Relaxed crystal structures

Ru2O5 (P42/mnm), relaxed in r2SCAN:
{"group": "P4_2/mnm", "cell": {"a": 10.87, "c": 2.984}, "sites": [["Ru", "8i", 0.4397, 0.2073, 0], ["O", "4f", 0.2901, 0.2901, 0], ["O", "8i", 0.2019, 0.9974, 0], ["O", "8i", 0.5966, 0.1162, 0]]}

SrRuO4 (P-6), relaxed in r2SCAN:
{"group": "P-6", "cell": {"a": 5.46, "c": 3.855}, "sites": [["Ru", "1a", 0, 0, 0], ["O", "1b", 0, 0, 0.5], ["Sr", "1d", "1/3", "2/3", 0.5], ["O", "3j", 0.2969, 0.3477, 0]]}

RuO2 (I4/m), relaxed in r2SCAN:
{"group": "I4/m", "cell": {"a": 10.071, "c": 3.111}, "sites": [["Ru", "8h", 0.3556, 0.1687, 0], ["O", "8h", 0.1613, 0.208, 0], ["O", "8h", 0.5456, 0.1578, 0]]}

SrRu8O20 (P-421m), relaxed in r2SCAN:
{"group": "P-42_1m", "cell": {"a": 10.97, "c": 5.92}, "sites": [["Sr", "2c", 0, 0.5, 0.8794], ["Ru", "8f", 0.9249, 0.1965, 0.876], ["Ru", "8f", 0.9321, 0.2061, 0.3738], ["O", "4e", 0.7772, 0.2772, 0.8815], ["O", "4e", 0.7746, 0.2746, 0.3683], ["O", "8f", 0.9864, 0.3007, 0.1239], ["O", "8f", 0.9817, 0.3003, 0.6263], ["O", "8f", 0.0882, 0.1175, 0.8719], ["O", "8f", 0.0931, 0.1203, 0.3795]]}

RuO3 (P42/m), relaxed in r2SCAN:
{"group": "P4_2/m", "cell": {"a": 9.524, "c": 2.851}, "sites": [["Ru", "4j", 0.232, 0.1405, 0], ["O", "4j", 0.4045, 0.1242, 0], ["O", "4j", 0.2698, 0.8032, 0], ["O", "4j", 0.9813, 0.1713, 0]]}

Sr2RuO4 (Pbam), relaxed in r2SCAN:
{"group": "Pbam", "cell": {"a": 6.013, "b": 9.724, "c": 3.36}, "sites": [["Ru", "2a", 0, 0, 0], ["Sr", "4h", 0.0777, 0.3206, 0.5], ["O", "4h", 0.1998, 0.0498, 0.5], ["O", "4g", 0.3745, 0.3152, 0]]}

Ca2RuO4 (Pbam), relaxed in r2SCAN:
{"group": "Pbam", "cell": {"a": 5.675, "b": 9.345, "c": 3.254}, "sites": [["Ru", "2a", 0, 0, 0], ["Ca", "4h", 0.0794, 0.3188, 0.5], ["O", "4h", 0.2154, 0.0488, 0.5], ["O", "4g", 0.3698, 0.3069, 0]]}

Sr5RuO8 (Pbam), relaxed in PBEsol:
{"group": "Pbam", "cell": {"a": 6.068, "b": 9.834, "c": 7.034}, "sites": [["Ru", "2a", 0, 0, 0], ["Sr", "2b", 0, 0, 0.5], ["Sr", "8i", 0.0707, 0.3166, 0.2453], ["O", "8i", 0.2111, 0.0477, 0.1963], ["O", "4g", 0.379, 0.3175, 0], ["O", "4h", 0.3311, 0.2778, 0.5]]}

Sr7Ru2O12 (P21212), relaxed in r2SCAN:
{"group": "P2_12_12", "cell": {"a": 6.015, "b": 10.262, "c": 10.221}, "sites": [["Sr", "2a", 0, 0, 0.3287], ["Ru", "2a", 0, 0, 0.6698], ["Ru", "2a", 0, 0, 0.9944], ["Sr", "4c", 0.0657, 0.3285, 0.165], ["Sr", "4c", 0.0724, 0.3186, 0.4958], ["Sr", "4c", 0.0767, 0.3144, 0.8386], ["O", "4c", 0.1979, 0.0432, 0.8339], ["O", "4c", 0.2196, 0.043, 0.5385], ["O", "4c", 0.226, 0.0475, 0.1219], ["O", "4c", 0.1268, 0.8203, 0.6718], ["O", "4c", 0.1189, 0.8215, 0.9973], ["O", "4c", 0.1447, 0.7902, 0.3292]]}

Sr7Ru2O12 (Pbam), relaxed in r2SCAN:
{"group": "Pbam", "cell": {"a": 6.097, "b": 9.917, "c": 10.377}, "sites": [["Sr", "2b", 0, 0, 0.5], ["Ru", "4e", 0, 0, 0.1583], ["Sr", "4g", 0.0738, 0.3236, 0], ["Sr", "8i", 0.0707, 0.315, 0.3266], ["O", "4g", 0.1976, 0.0484, 0], ["O", "8i", 0.2164, 0.0488, 0.2863], ["O", "8i", 0.377, 0.3178, 0.1575], ["O", "4h", 0.3316, 0.2795, 0.5]]}

Sr7Ru2O12 (Pbam), relaxed in PBEsol:
{"group": "Pbam", "cell": {"a": 6.056, "b": 9.836, "c": 10.308}, "sites": [["Sr", "2b", 0, 0, 0.5], ["Ru", "4e", 0, 0, 0.1584], ["Sr", "4g", 0.076, 0.3234, 0], ["Sr", "8i", 0.0714, 0.3154, 0.3269], ["O", "4g", 0.1954, 0.0477, 0], ["O", "8i", 0.2177, 0.0487, 0.2871], ["O", "8i", 0.3769, 0.3159, 0.1579], ["O", "4h", 0.3326, 0.2791, 0.5]]}
